Relaxed structures from a DFT study of a vacancy of N at the 180° domain wall on (21-30) in wurtzite AlN

They can include metastable forms and reference structures, such as a clean host or a free molecule. Learned potentials proposed many of the starting structures, and made any amorphous part.

The defect with the wall at one place (Al108N107, charge +3), relaxed in r2SCAN+rVV10:
215
Lattice="9.9454 0 0 0 8.2116 0 -0.0002 2.931 27.5021" pbc="T T T"
N 2.627 0.237 0.378
Al 4.542 0.249 0.408
N 7.599 0.238 0.378
Al 9.512 0.248 0.41
N 0.142 1.976 0.724
Al 2.058 1.964 0.743
N 5.112 1.979 0.719
Al 7.027 1.965 0.743
N 2.623 5.525 1.4
Al 4.544 5.528 1.427
N 7.596 5.526 1.401
Al 9.514 5.528 1.429
N 0.157 7.273 1.713
Al 2.041 7.268 1.722
N 5.129 7.274 1.713
Al 7.013 7.269 1.722
N 2.641 2.588 2.393
Al 4.53 2.586 2.403
N 7.614 2.588 2.393
Al 9.502 2.585 2.405
N 0.155 4.336 2.729
Al 2.045 4.342 2.735
N 5.128 4.337 2.729
Al 7.017 4.342 2.736
N 2.638 7.865 3.403
Al 4.533 7.866 3.418
N 7.611 7.865 3.403
Al 9.506 7.866 3.418
N 0.153 1.41 3.744
N 5.125 1.41 3.744
Al 2.049 1.409 3.753
Al 7.021 1.408 3.753
N 2.64 4.929 4.419
Al 4.535 4.928 4.428
N 7.612 4.929 4.42
Al 9.507 4.927 4.428
N 0.153 6.685 4.754
Al 2.051 6.687 4.757
N 5.126 6.686 4.755
Al 7.023 6.687 4.757
N 2.64 1.998 5.438
Al 4.537 1.997 5.438
N 7.612 1.998 5.438
Al 9.51 1.996 5.438
N 0.153 3.754 5.772
Al 2.049 3.756 5.767
N 5.126 3.755 5.773
Al 7.021 3.756 5.767
N 2.639 7.273 6.45
Al 4.535 7.275 6.443
N 7.612 7.273 6.45
Al 9.508 7.274 6.442
N 0.152 0.818 6.788
Al 2.047 0.817 6.776
N 5.125 0.819 6.79
Al 7.019 0.817 6.777
N 2.642 4.347 7.464
Al 4.532 4.341 7.459
N 7.615 4.347 7.464
Al 9.504 4.341 7.458
N 0.154 6.095 7.8
Al 2.043 6.098 7.792
N 5.127 6.096 7.8
Al 7.016 6.098 7.793
N 2.643 1.409 8.48
Al 4.528 1.415 8.472
N 7.615 1.41 8.48
Al 9.499 1.415 8.469
N 0.138 3.157 8.79
Al 2.058 3.156 8.768
N 5.11 3.159 8.792
Al 7.029 3.156 8.768
N 2.627 6.704 9.475
Al 4.542 6.718 9.453
N 7.599 6.705 9.475
Al 9.513 6.717 9.451
N 0.142 8.444 9.808
Al 2.056 8.433 9.785
N 5.112 8.446 9.813
Al 7.026 8.434 9.786
Al 0.238 3.769 10.542
Al 5.212 3.771 10.546
N 2.15 3.758 10.568
N 7.123 3.759 10.566
Al 2.728 5.486 10.879
N 4.64 5.499 10.904
Al 7.698 5.487 10.88
N 9.611 5.496 10.901
N 2.154 9.046 11.589
N 7.129 9.047 11.587
Al 0.237 9.051 11.553
Al 5.212 9.051 11.564
Al 2.748 2.576 11.859
N 4.63 2.585 11.903
Al 7.716 2.578 11.86
N 9.602 2.584 11.899
Al 0.263 6.102 12.533
Al 5.236 6.107 12.54
N 2.15 6.109 12.58
N 7.123 6.107 12.581
Al 2.751 7.861 12.87
N 4.637 7.86 12.916
Al 7.714 7.86 12.871
N 9.604 7.852 12.898
Al 0.269 3.183 13.547
N 2.16 3.172 13.596
Al 5.24 3.178 13.56
N 7.134 3.176 13.594
Al 2.759 4.926 13.886
N 4.651 4.934 13.933
Al 7.725 4.93 13.896
N 9.623 4.935 13.937
Al 0.269 8.464 14.515
N 7.145 8.45 14.61
N 2.155 8.45 14.621
Al 5.252 8.458 14.562
Al 2.764 2 14.908
N 4.657 1.997 14.949
Al 7.72 2 14.908
N 9.624 1.994 14.935
Al 0.292 5.528 15.576
N 2.175 5.519 15.623
Al 5.261 5.518 15.584
N 7.154 5.523 15.63
Al 2.796 7.26 15.897
N 4.666 7.279 15.948
Al 7.72 7.278 15.931
N 9.628 7.279 15.955
Al 0.273 2.614 16.56
N 2.161 2.591 16.65
Al 5.27 2.587 16.602
N 7.168 2.589 16.644
Al 2.798 4.345 16.919
N 4.67 4.341 16.966
Al 7.721 4.354 16.958
N 9.634 4.371 16.98
Al 0.441 8.124 17.343
Al 5.218 7.921 17.583
N 7.143 7.882 17.643
N 2.217 7.863 17.671
N 4.676 9.65 18
Al 7.733 9.635 17.992
N 9.649 9.647 17.999
Al 2.802 9.671 18.004
Al 0.435 4.571 18.609
Al 5.219 4.849 18.658
N 2.22 4.946 18.68
N 7.144 4.908 18.675
Al 2.827 6.699 19.021
N 4.795 6.696 19.019
Al 7.099 6.696 19.021
Al 0.298 10.168 19.721
N 2.183 10.218 19.695
Al 5.279 10.203 19.706
N 7.177 10.205 19.694
N 4.676 3.745 20.045
N 9.647 3.748 20.04
Al 2.803 3.748 20.084
Al 7.734 3.758 20.052
N 2.217 7.275 20.705
N 7.139 7.283 20.737
Al 5.218 7.301 20.813
Al 0.446 7.405 21.133
Al 7.725 9.043 21.078
N 9.633 9.04 21.067
Al 2.802 9.081 21.079
N 4.673 9.055 21.06
N 2.182 4.338 21.732
N 7.16 4.343 21.722
Al 0.297 4.336 21.765
Al 5.266 4.333 21.763
Al 2.798 6.065 22.13
N 4.668 6.09 22.087
Al 7.723 6.094 22.102
N 9.629 6.088 22.079
N 2.163 9.617 22.742
N 7.153 9.623 22.747
Al 5.257 9.631 22.796
Al 0.272 9.668 22.834
Al 2.769 3.166 23.125
N 4.658 3.172 23.086
Al 7.727 3.174 23.117
N 9.624 3.192 23.088
N 2.154 6.685 23.755
Al 5.252 6.689 23.815
N 7.146 6.683 23.762
Al 0.266 6.679 23.863
Al 2.761 8.441 24.134
N 4.652 8.444 24.098
Al 7.723 8.443 24.133
N 9.625 8.442 24.097
Al 0.266 3.757 24.831
N 2.153 3.757 24.776
Al 5.238 3.756 24.82
N 7.125 3.758 24.776
N 4.638 5.51 25.119
N 9.604 5.5 25.137
Al 2.754 5.505 25.16
Al 7.715 5.506 25.16
Al 0.265 9.04 25.846
N 2.146 9.03 25.789
Al 5.235 9.04 25.837
N 7.12 9.031 25.791
Al 2.731 10.778 26.129
N 4.646 10.782 26.107
Al 7.698 10.779 26.127
N 9.617 10.779 26.107
Al 0.24 6.128 26.834
N 2.151 6.117 26.791
Al 5.213 6.13 26.821
N 7.125 6.117 26.794
Al 2.728 7.845 27.149
N 4.638 7.858 27.128
N 9.61 7.856 27.129
Al 7.697 7.846 27.15

The defect with the wall at one place (Al108N107, charge +3), relaxed in r2SCAN+rVV10:
215
Lattice="9.9454 0 0 0 8.2116 0 -0.0002 2.931 27.5021" pbc="T T T"
Al 9.548 0.251 0.348
N 2.663 0.24 0.372
N 7.636 0.24 0.374
Al 4.574 0.252 0.352
N 0.175 1.978 0.707
Al 2.088 1.968 0.686
N 5.146 1.981 0.71
Al 7.058 1.968 0.685
N 2.657 5.529 1.393
Al 4.573 5.532 1.37
N 7.632 5.527 1.395
Al 9.549 5.533 1.359
N 0.184 7.277 1.705
Al 2.07 7.271 1.666
N 5.156 7.278 1.709
Al 7.038 7.269 1.665
Al 4.55 2.589 2.346
Al 9.522 2.584 2.339
N 2.663 2.589 2.387
N 7.636 2.59 2.386
N 0.182 4.334 2.704
Al 2.072 4.342 2.678
N 5.149 4.341 2.722
Al 7.034 4.343 2.676
N 2.652 7.869 3.4
Al 4.545 7.871 3.366
N 7.625 7.865 3.402
Al 9.517 7.877 3.353
N 0.163 1.416 3.743
Al 2.061 1.412 3.703
N 5.135 1.415 3.739
Al 7.026 1.407 3.692
Al 9.516 4.946 4.322
N 2.64 4.931 4.417
Al 4.533 4.939 4.368
N 7.63 4.932 4.427
N 0.161 6.687 4.741
Al 2.066 6.693 4.714
Al 7.021 6.693 4.714
N 5.128 6.69 4.755
N 2.631 2.004 5.437
Al 4.524 2 5.39
N 7.61 2.001 5.429
Al 9.494 2.009 5.382
Al 6.99 3.741 5.702
Al 2.065 3.76 5.738
N 0.157 3.761 5.761
N 5.12 3.76 5.754
Al 4.515 7.28 6.408
Al 9.513 7.307 6.366
N 2.618 7.282 6.45
N 7.624 7.284 6.456
Al 6.987 0.827 6.724
Al 2.064 0.836 6.764
N 5.115 0.823 6.772
N 0.151 0.852 6.786
Al 9.345 4.605 7.15
N 2.643 4.363 7.449
Al 4.567 4.403 7.388
N 7.568 4.344 7.477
N 0.136 6.129 7.805
Al 2.053 6.116 7.798
N 5.11 6.132 7.806
Al 6.984 6.153 7.81
Al 9.35 1.053 8.415
Al 4.567 1.33 8.464
N 2.642 1.39 8.481
N 7.565 1.427 8.486
Al 2.691 3.177 8.827
N 4.989 3.177 8.825
Al 6.958 3.181 8.827
Al 9.487 6.649 9.527
N 2.608 6.686 9.5
Al 4.506 6.685 9.512
N 7.603 6.7 9.501
N 0.138 8.441 9.846
N 5.11 8.438 9.851
Al 6.983 8.441 9.891
Al 2.051 8.452 9.858
N 2.647 3.764 10.543
N 7.568 3.756 10.511
Al 4.567 3.783 10.62
Al 9.339 3.886 10.938
N 0.152 5.522 10.873
Al 2.061 5.524 10.884
N 5.113 5.536 10.867
Al 6.984 5.563 10.885
N 2.625 9.037 11.528
N 7.604 9.032 11.538
Al 4.519 9.026 11.569
Al 9.489 9.029 11.571
Al 6.987 2.547 11.936
N 0.156 2.57 11.885
Al 2.062 2.576 11.907
N 5.118 2.572 11.893
N 7.623 6.098 12.548
N 2.633 6.105 12.553
Al 4.529 6.113 12.602
Al 9.513 6.15 12.64
N 0.162 7.885 12.894
Al 2.059 7.867 12.922
N 5.127 7.865 12.892
Al 7.017 7.859 12.931
N 2.64 3.165 13.568
Al 4.534 3.17 13.621
N 7.631 3.167 13.561
Al 9.519 3.16 13.669
N 0.16 4.923 13.903
Al 2.062 4.925 13.938
N 5.134 4.925 13.904
Al 7.025 4.923 13.94
Al 4.548 8.449 14.626
Al 9.52 8.45 14.637
N 2.66 8.451 14.581
N 7.632 8.45 14.581
N 0.182 1.982 14.943
N 5.148 1.991 14.925
Al 2.071 1.987 14.966
Al 7.032 1.987 14.966
N 2.666 5.513 15.597
Al 4.55 5.522 15.642
N 7.639 5.512 15.595
Al 9.521 5.522 15.652
N 0.168 7.261 15.912
Al 2.087 7.261 15.933
N 5.139 7.264 15.912
Al 7.054 7.259 15.934
N 2.661 2.599 16.6
Al 4.572 2.611 16.627
N 7.634 2.598 16.596
Al 9.546 2.61 16.639
N 0.176 4.338 16.935
N 5.147 4.34 16.934
Al 2.089 4.327 16.956
Al 7.058 4.327 16.955
Al 0.273 7.873 17.718
N 2.186 7.862 17.686
Al 5.244 7.874 17.716
N 7.158 7.861 17.685
N 4.674 9.604 18.027
N 9.643 9.6 18.032
Al 2.759 9.59 18.051
Al 7.728 9.588 18.051
Al 0.271 4.94 18.737
N 2.19 4.938 18.709
Al 5.242 4.941 18.735
N 7.162 4.937 18.708
Al 2.772 6.682 19.03
N 4.657 6.687 19.021
Al 7.745 6.681 19.03
N 9.629 6.686 19.021
Al 0.284 10.209 19.713
N 2.172 10.212 19.701
Al 5.256 10.21 19.711
N 7.145 10.212 19.701
N 4.658 3.749 20.037
N 9.63 3.749 20.037
Al 2.769 3.755 20.044
Al 7.741 3.755 20.043
Al 0.28 7.278 20.726
N 2.175 7.277 20.711
Al 5.253 7.279 20.726
N 7.148 7.277 20.711
Al 2.765 9.033 21.061
N 4.661 9.034 21.052
Al 7.737 9.033 21.061
N 9.633 9.034 21.052
Al 0.279 4.34 21.736
N 2.174 4.341 21.728
Al 5.251 4.34 21.736
N 7.146 4.341 21.727
Al 2.763 6.099 22.065
N 4.66 6.098 22.063
Al 7.735 6.099 22.065
N 9.633 6.098 22.062
Al 0.276 9.62 22.746
N 2.174 9.622 22.746
Al 5.249 9.621 22.746
N 7.146 9.622 22.746
Al 2.765 3.169 23.075
N 4.66 3.168 23.081
Al 7.738 3.169 23.075
N 9.633 3.167 23.081
Al 0.278 6.687 23.75
N 2.175 6.685 23.758
Al 5.251 6.687 23.75
N 7.147 6.685 23.758
Al 2.767 8.442 24.084
N 4.662 8.443 24.098
Al 7.739 8.441 24.084
N 9.634 8.442 24.096
Al 0.282 3.753 24.766
N 2.171 3.759 24.772
Al 5.254 3.754 24.767
N 7.144 3.759 24.772
Al 2.77 5.51 25.101
N 4.659 5.508 25.108
Al 7.743 5.51 25.1
N 9.631 5.508 25.108
Al 0.286 9.039 25.777
N 2.171 9.034 25.788
Al 5.258 9.039 25.78
N 7.143 9.034 25.788
Al 2.757 10.781 26.076
N 4.676 10.783 26.1
Al 7.728 10.78 26.076
N 9.647 10.781 26.098
Al 0.273 6.129 26.759
N 2.187 6.117 26.783
Al 5.244 6.13 26.761
N 7.159 6.116 26.783
Al 2.759 7.847 27.094
Al 7.729 7.846 27.093
N 4.673 7.859 27.121
N 9.644 7.857 27.116

The defect with the wall at one place (Al108N107, charge +3), relaxed in r2SCAN+rVV10:
215
Lattice="9.9454 0 0 0 8.2116 0 -0.0002 2.931 27.5021" pbc="T T T"
N 2.639 0.24 0.376
Al 4.553 0.25 0.379
N 7.612 0.24 0.376
Al 9.525 0.249 0.379
N 0.153 1.978 0.713
Al 2.067 1.968 0.714
N 5.125 1.979 0.714
Al 7.039 1.968 0.714
N 2.637 5.526 1.397
Al 4.556 5.527 1.398
N 7.61 5.526 1.397
Al 9.529 5.527 1.398
N 0.168 7.274 1.708
Al 2.053 7.27 1.693
N 5.14 7.275 1.708
Al 7.025 7.269 1.693
N 2.652 2.588 2.389
Al 4.54 2.586 2.373
N 7.624 2.588 2.388
Al 9.513 2.585 2.373
N 0.166 4.336 2.725
Al 2.056 4.342 2.707
N 5.139 4.337 2.725
Al 7.028 4.342 2.707
N 2.648 7.865 3.4
Al 4.543 7.867 3.388
N 7.621 7.865 3.4
Al 9.515 7.866 3.386
N 0.162 1.41 3.739
Al 2.058 1.409 3.724
N 5.134 1.411 3.74
Al 7.03 1.409 3.723
N 2.648 4.929 4.417
Al 4.543 4.928 4.4
N 7.621 4.929 4.417
Al 9.515 4.926 4.398
N 0.162 6.685 4.748
Al 2.059 6.686 4.728
N 5.134 6.686 4.75
Al 7.03 6.686 4.727
N 2.647 1.998 5.436
Al 4.544 1.998 5.411
N 7.62 1.997 5.435
Al 9.516 1.996 5.408
Al 2.056 3.756 5.739
Al 7.026 3.754 5.739
N 0.161 3.752 5.77
N 5.133 3.755 5.771
N 2.644 7.273 6.449
Al 4.539 7.278 6.413
N 7.618 7.273 6.447
Al 9.512 7.276 6.406
Al 7.022 0.817 6.749
N 0.159 0.817 6.788
Al 2.054 0.816 6.75
N 5.129 0.82 6.79
Al 4.537 4.341 7.436
Al 9.506 4.337 7.43
N 2.647 4.348 7.463
N 7.62 4.347 7.46
N 0.161 6.091 7.788
Al 2.05 6.098 7.768
N 5.128 6.098 7.793
Al 7.012 6.095 7.761
Al 9.5 1.419 8.44
N 2.648 1.409 8.482
Al 4.536 1.419 8.453
N 7.622 1.409 8.476
Al 2.062 3.154 8.74
Al 7.038 3.156 8.745
N 0.14 3.159 8.797
N 5.118 3.162 8.792
Al 4.55 6.732 9.422
Al 9.482 6.727 9.386
N 2.627 6.703 9.482
N 7.593 6.701 9.471
N 0.14 8.433 9.811
Al 2.066 8.437 9.77
Al 7.033 8.439 9.77
N 5.12 8.451 9.819
Al 0.26 3.781 10.528
Al 5.238 3.77 10.531
N 2.158 3.759 10.564
N 7.145 3.762 10.566
Al 2.781 5.464 10.845
N 4.662 5.502 10.885
Al 7.687 5.493 10.874
N 9.608 5.5 10.897
Al 0.219 9.083 11.521
N 7.166 9.049 11.584
N 2.134 9.053 11.599
Al 5.246 9.053 11.562
Al 2.782 2.575 11.828
N 4.646 2.584 11.889
Al 7.707 2.593 11.873
N 9.606 2.62 11.909
Al 0.435 6.39 12.227
Al 5.206 6.168 12.497
N 2.199 6.111 12.584
N 7.117 6.13 12.561
Al 2.786 7.917 12.92
N 4.655 7.891 12.923
Al 7.719 7.876 12.91
N 9.626 7.886 12.921
Al 0.426 2.823 13.533
Al 5.203 3.097 13.581
N 2.21 3.192 13.599
N 7.127 3.153 13.593
Al 2.814 4.945 13.939
N 4.781 4.942 13.938
Al 7.083 4.94 13.938
Al 0.289 8.41 14.64
Al 5.269 8.447 14.629
N 7.166 8.447 14.614
N 2.172 8.46 14.616
Al 2.792 1.991 15.003
N 4.666 1.988 14.965
Al 7.724 2.002 14.969
N 9.638 1.991 14.959
N 2.212 5.519 15.624
Al 5.21 5.545 15.732
N 7.132 5.526 15.654
Al 0.44 5.648 16.048
Al 2.795 7.325 15.998
N 4.666 7.298 15.981
Al 7.719 7.286 15.996
N 9.627 7.283 15.986
N 7.156 2.586 16.641
Al 0.292 2.579 16.684
N 2.177 2.581 16.653
Al 5.262 2.576 16.683
Al 2.795 4.309 17.048
N 4.664 4.334 17.006
Al 7.72 4.338 17.018
N 9.626 4.332 16.997
Al 0.272 7.911 17.75
N 2.161 7.86 17.66
Al 5.257 7.875 17.713
N 7.151 7.866 17.665
Al 2.767 9.62 18.047
N 4.658 9.625 18.006
Al 7.725 9.628 18.038
N 9.623 9.645 18.008
N 2.156 4.931 18.674
Al 5.253 4.931 18.735
N 7.147 4.929 18.68
Al 0.268 4.922 18.782
N 4.654 6.688 19.017
N 9.627 6.686 19.015
Al 2.761 6.689 19.055
Al 7.724 6.69 19.054
Al 0.268 10.211 19.746
N 2.162 10.209 19.699
Al 5.24 10.21 19.736
N 7.134 10.209 19.698
N 4.647 3.756 20.039
N 9.613 3.746 20.056
Al 2.756 3.751 20.074
Al 7.716 3.751 20.074
N 2.16 7.275 20.711
Al 5.238 7.277 20.748
N 7.134 7.275 20.712
Al 0.267 7.277 20.756
Al 2.751 9.032 21.084
N 4.645 9.033 21.052
Al 7.72 9.033 21.082
N 9.617 9.03 21.052
N 2.155 4.343 21.729
N 7.127 4.343 21.732
Al 0.261 4.341 21.775
Al 5.233 4.343 21.763
Al 2.748 6.1 22.094
N 4.643 6.1 22.066
Al 7.718 6.1 22.094
N 9.615 6.098 22.067
N 2.154 9.621 22.747
N 7.128 9.621 22.747
Al 0.258 9.619 22.775
Al 5.231 9.621 22.773
Al 2.747 3.167 23.103
N 4.64 3.167 23.083
Al 7.717 3.167 23.104
N 9.612 3.165 23.088
Al 0.258 6.688 23.782
N 2.154 6.686 23.76
Al 5.231 6.688 23.78
N 7.127 6.686 23.761
Al 2.746 8.442 24.114
N 4.641 8.443 24.1
Al 7.718 8.442 24.114
N 9.613 8.442 24.101
Al 0.26 3.753 24.799
N 2.149 3.759 24.774
Al 5.232 3.754 24.796
N 7.122 3.759 24.775
Al 2.748 5.51 25.13
N 4.636 5.508 25.112
Al 7.72 5.51 25.13
N 9.609 5.507 25.113
Al 0.263 9.038 25.81
N 2.147 9.033 25.791
Al 5.235 9.038 25.809
N 7.12 9.033 25.792
Al 2.732 10.78 26.104
N 4.65 10.782 26.103
Al 7.704 10.78 26.105
N 9.623 10.78 26.104
Al 0.248 6.128 26.79
N 2.162 6.117 26.787
Al 5.221 6.128 26.789
N 7.135 6.117 26.787
Al 2.735 7.847 27.124
Al 7.707 7.846 27.123
N 4.648 7.857 27.124
N 9.62 7.856 27.125

The defect with the wall at one place (Al108N107, charge +3), relaxed in r2SCAN+rVV10:
215
Lattice="9.9454 0 0 0 8.2116 0 -0.0002 2.931 27.5021" pbc="T T T"
N 2.642 0.241 0.374
Al 4.556 0.25 0.378
N 7.614 0.241 0.375
Al 9.528 0.25 0.378
N 0.156 1.978 0.711
Al 2.07 1.969 0.712
N 5.128 1.979 0.711
Al 7.042 1.969 0.712
N 2.641 5.527 1.396
Al 4.56 5.528 1.397
N 7.613 5.527 1.396
Al 9.532 5.527 1.397
N 0.172 7.274 1.705
Al 2.056 7.27 1.692
N 5.144 7.275 1.705
Al 7.028 7.27 1.692
N 2.656 2.589 2.385
Al 4.545 2.587 2.37
N 7.629 2.59 2.385
Al 9.517 2.587 2.37
N 0.171 4.337 2.722
Al 2.061 4.343 2.705
N 5.144 4.338 2.722
Al 7.033 4.343 2.706
N 2.654 7.866 3.396
Al 4.548 7.867 3.386
N 7.626 7.866 3.396
Al 9.521 7.867 3.384
N 0.168 1.41 3.733
Al 2.064 1.409 3.719
N 5.14 1.411 3.735
Al 7.036 1.41 3.719
N 2.655 4.929 4.415
Al 4.549 4.929 4.397
N 7.627 4.93 4.415
Al 9.521 4.928 4.395
N 0.169 6.686 4.745
Al 2.066 6.687 4.724
N 5.141 6.687 4.747
Al 7.037 6.688 4.724
N 2.655 1.998 5.429
Al 4.55 1.997 5.405
N 7.627 1.999 5.428
Al 9.522 1.997 5.401
Al 2.064 3.754 5.739
Al 7.035 3.754 5.739
N 0.169 3.752 5.764
N 5.141 3.754 5.765
N 2.653 7.277 6.443
Al 4.55 7.277 6.413
N 7.626 7.278 6.443
Al 9.521 7.279 6.407
Al 2.062 0.821 6.746
Al 7.031 0.823 6.746
N 0.167 0.822 6.779
N 5.138 0.822 6.781
Al 4.547 4.343 7.425
Al 9.518 4.342 7.42
N 2.651 4.34 7.462
N 7.626 4.343 7.46
N 0.167 6.098 7.787
Al 2.061 6.096 7.752
N 5.134 6.099 7.794
Al 7.026 6.097 7.751
Al 4.545 1.409 8.444
Al 9.51 1.415 8.432
N 2.654 1.41 8.474
N 7.627 1.416 8.471
N 0.166 3.165 8.815
Al 2.056 3.158 8.772
N 5.142 3.163 8.807
Al 7.027 3.165 8.774
Al 4.542 6.705 9.448
Al 9.493 6.707 9.416
N 2.655 6.691 9.491
N 7.622 6.691 9.485
N 0.143 8.437 9.797
Al 2.072 8.437 9.761
N 5.121 8.442 9.807
Al 7.04 8.442 9.76
Al 4.566 3.778 10.441
Al 9.508 3.798 10.432
N 2.648 3.75 10.479
N 7.607 3.778 10.486
N 0.171 5.52 10.789
Al 2.117 5.469 10.755
N 5.108 5.519 10.818
Al 7.026 5.505 10.769
Al 0.226 9.085 11.508
N 2.132 9.043 11.595
Al 5.24 9.049 11.55
N 7.154 9.044 11.578
Al 2.77 2.547 11.872
N 4.66 2.564 11.911
Al 7.682 2.576 11.897
N 9.613 2.607 11.924
Al 0.357 6.37 12.345
Al 5.182 6.16 12.537
N 2.168 6.111 12.616
N 7.158 6.121 12.58
Al 2.771 7.901 12.917
N 4.643 7.884 12.921
Al 7.707 7.878 12.908
N 9.605 7.915 12.933
Al 0.413 2.828 13.536
Al 5.201 3.101 13.583
N 2.196 3.19 13.604
N 7.12 3.155 13.6
Al 2.798 4.944 13.939
N 4.755 4.936 13.941
Al 7.121 4.939 13.945
Al 5.257 8.449 14.628
N 7.153 8.449 14.615
N 2.164 8.461 14.617
Al 0.281 8.424 14.652
Al 2.786 1.99 15.008
N 4.659 1.99 14.969
Al 7.716 2 14.976
N 9.629 1.999 14.969
N 2.205 5.517 15.632
Al 5.203 5.542 15.729
N 7.125 5.524 15.66
Al 2.788 7.323 15.999
N 4.66 7.296 15.98
Al 7.709 7.287 15.997
N 9.619 7.284 15.987
Al 0.435 5.649 16.057
N 7.149 2.587 16.647
Al 0.286 2.583 16.692
N 2.171 2.582 16.657
Al 5.255 2.576 16.686
N 4.659 4.334 17.009
Al 7.713 4.337 17.026
N 9.619 4.334 17.005
Al 2.79 4.309 17.052
N 2.155 7.86 17.662
Al 5.251 7.874 17.714
N 7.145 7.866 17.667
Al 0.267 7.912 17.754
Al 2.762 9.619 18.05
N 4.652 9.624 18.009
Al 7.719 9.628 18.042
N 9.617 9.645 18.012
N 2.151 4.931 18.679
Al 5.248 4.932 18.737
N 7.142 4.929 18.686
Al 0.264 4.923 18.788
N 4.649 6.688 19.019
N 9.622 6.687 19.018
Al 2.757 6.689 19.058
Al 7.719 6.69 19.056
Al 0.264 10.211 19.75
N 2.157 10.209 19.702
Al 5.236 10.21 19.739
N 7.13 10.209 19.702
N 4.643 3.756 20.041
N 9.608 3.746 20.06
Al 2.752 3.751 20.077
Al 7.712 3.751 20.078
N 2.156 7.275 20.713
Al 5.234 7.278 20.749
N 7.13 7.276 20.715
Al 0.263 7.278 20.759
Al 2.748 9.032 21.087
N 4.642 9.033 21.054
Al 7.716 9.033 21.084
N 9.614 9.03 21.055
N 2.153 4.344 21.731
N 7.125 4.344 21.735
Al 0.259 4.342 21.778
Al 5.231 4.343 21.765
Al 2.746 6.1 22.095
N 4.64 6.1 22.067
Al 7.715 6.1 22.096
N 9.612 6.098 22.069
N 2.152 9.622 22.749
N 7.126 9.622 22.749
Al 0.256 9.62 22.777
Al 5.229 9.621 22.774
Al 2.746 3.167 23.105
N 4.639 3.167 23.084
Al 7.715 3.167 23.106
N 9.611 3.165 23.09
Al 0.257 6.688 23.783
N 2.153 6.686 23.762
Al 5.23 6.689 23.78
N 7.126 6.686 23.763
Al 2.746 8.442 24.115
N 4.64 8.443 24.101
Al 7.717 8.442 24.115
N 9.612 8.442 24.102
Al 0.26 3.753 24.8
N 2.149 3.759 24.775
Al 5.232 3.754 24.796
N 7.121 3.759 24.777
Al 2.748 5.511 25.13
N 4.636 5.508 25.112
Al 7.72 5.51 25.13
N 9.609 5.507 25.113
Al 0.264 9.038 25.81
N 2.148 9.034 25.792
Al 5.236 9.039 25.809
N 7.121 9.034 25.792
Al 2.733 10.781 26.104
N 4.651 10.781 26.102
Al 7.705 10.781 26.105
N 9.624 10.78 26.104
Al 0.25 6.128 26.789
N 2.163 6.118 26.786
Al 5.222 6.128 26.788
N 7.136 6.118 26.787
Al 2.736 7.847 27.123
Al 7.709 7.847 27.123
N 4.65 7.856 27.123
N 9.622 7.856 27.124
